Relaxed structures: GaTe

A uniaxial stress strained GaTe along [110]. Positive strain is tensile. The atoms and the rest of the lattice relaxed, so that the only stress is the imposed one.

GaTe (Fm-3m), relaxed in LAK (VASP):
{"group": "Fm-3m", "cell": {"a": 5.986}, "sites": [["Ga", "4a", 0, 0, 0], ["Te", "4b", 0, 0, 0.5]]}

GaTe (Fm-3m), relaxed in LDA (SIESTA):
{"group": "Fm-3m", "cell": {"a": 5.801}, "sites": [["Ga", "4a", 0, 0, 0], ["Te", "4b", 0, 0, 0.5]]}

GaTe (Fm-3m), -0.5% uniaxial strain along [110], relaxed in r2SCAN (our DFT code):
{"group": "Immm", "cell": {"a": 4.123, "b": 4.15, "c": 5.871}, "sites": [["Ga", "2a", 0, 0, 0], ["Te", "2c", 0, 0, 0.5]]}

GaTe (Fm-3m), -0.5% uniaxial strain along [110], relaxed in PBEsol (GPAW):
{"group": "Immm", "cell": {"a": 4.076, "b": 4.108, "c": 5.799}, "sites": [["Ga", "2a", 0, 0, 0], ["Te", "2c", 0, 0, 0.5]]}

GaTe (Fm-3m), -0.5% uniaxial strain along [110], relaxed in LAK (VASP):
{"group": "Immm", "cell": {"a": 4.212, "b": 4.232, "c": 6.004}, "sites": [["Ga", "2a", 0, 0, 0], ["Te", "2c", 0, 0, 0.5]]}

GaTe (Fm-3m), -0.5% uniaxial strain along [110], relaxed in LDA (SIESTA):
{"group": "Immm", "cell": {"a": 4.082, "b": 4.112, "c": 5.807}, "sites": [["Ga", "2a", 0, 0, 0], ["Te", "2c", 0, 0, 0.5]]}

GaTe (Fm-3m), +0.5% uniaxial strain along [110], relaxed in r2SCAN (our DFT code):
{"group": "Immm", "cell": {"a": 4.138, "b": 4.165, "c": 5.849}, "sites": [["Ga", "2a", 0, 0, 0], ["Te", "2c", 0, 0, 0.5]]}

GaTe (Fm-3m), +0.5% uniaxial strain along [110], relaxed in PBEsol (GPAW):
{"group": "Immm", "cell": {"a": 4.086, "b": 4.117, "c": 5.787}, "sites": [["Ga", "2a", 0, 0, 0], ["Te", "2c", 0, 0, 0.5]]}

GaTe (Fm-3m), +0.5% uniaxial strain along [110], relaxed in LAK (VASP):
{"group": "Immm", "cell": {"a": 4.233, "b": 4.254, "c": 5.969}, "sites": [["Ga", "2a", 0, 0, 0], ["Te", "2c", 0, 0, 0.5]]}

GaTe (Fm-3m), +0.5% uniaxial strain along [110], relaxed in LDA (SIESTA):
{"group": "Immm", "cell": {"a": 4.093, "b": 4.123, "c": 5.795}, "sites": [["Ga", "2a", 0, 0, 0], ["Te", "2c", 0, 0, 0.5]]}

GaTe (Fm-3m), +1% uniaxial strain along [110], relaxed in r2SCAN (our DFT code):
{"group": "Immm", "cell": {"a": 4.131, "b": 4.185, "c": 5.84}, "sites": [["Ga", "2a", 0, 0, 0], ["Te", "2c", 0, 0, 0.5]]}

GaTe (Fm-3m), +1% uniaxial strain along [110], relaxed in PBEsol (GPAW):
{"group": "Immm", "cell": {"a": 4.076, "b": 4.138, "c": 5.78}, "sites": [["Ga", "2a", 0, 0, 0], ["Te", "2c", 0, 0, 0.5]]}

GaTe (Fm-3m), +1% uniaxial strain along [110], relaxed in LAK (VASP):
{"group": "Immm", "cell": {"a": 4.232, "b": 4.276, "c": 5.957}, "sites": [["Ga", "2a", 0, 0, 0], ["Te", "2c", 0, 0, 0.5]]}

GaTe (Fm-3m), +1% uniaxial strain along [110], relaxed in LDA (SIESTA):
{"group": "Immm", "cell": {"a": 4.083, "b": 4.143, "c": 5.787}, "sites": [["Ga", "2a", 0, 0, 0], ["Te", "2c", 0, 0, 0.5]]}

GaTe (Fm-3m), +1% uniaxial strain along [110], other dimensions held, relaxed in r2SCAN (our DFT code):
{"group": "Immm", "cell": {"a": 4.144, "b": 4.185, "c": 5.86}, "sites": [["Ga", "2a", 0, 0, 0], ["Te", "2c", 0, 0, 0.5]]}

GaTe (Fm-3m), +1% uniaxial strain along [110], other dimensions held, relaxed in PBEsol (GPAW):
{"group": "Immm", "cell": {"a": 4.097, "b": 4.138, "c": 5.794}, "sites": [["Ga", "2a", 0, 0, 0], ["Te", "2c", 0, 0, 0.5]]}

GaTe (Fm-3m), +1% uniaxial strain along [110], other dimensions held, relaxed in LAK (VASP):
{"group": "Immm", "cell": {"a": 4.233, "b": 4.276, "c": 5.987}, "sites": [["Ga", "2a", 0, 0, 0], ["Te", "2c", 0, 0, 0.5]]}

GaTe (Fm-3m), +1% uniaxial strain along [110], other dimensions held, relaxed in LDA (SIESTA):
{"group": "Immm", "cell": {"a": 4.102, "b": 4.143, "c": 5.801}, "sites": [["Ga", "2a", 0, 0, 0], ["Te", "2c", 0, 0, 0.5]]}
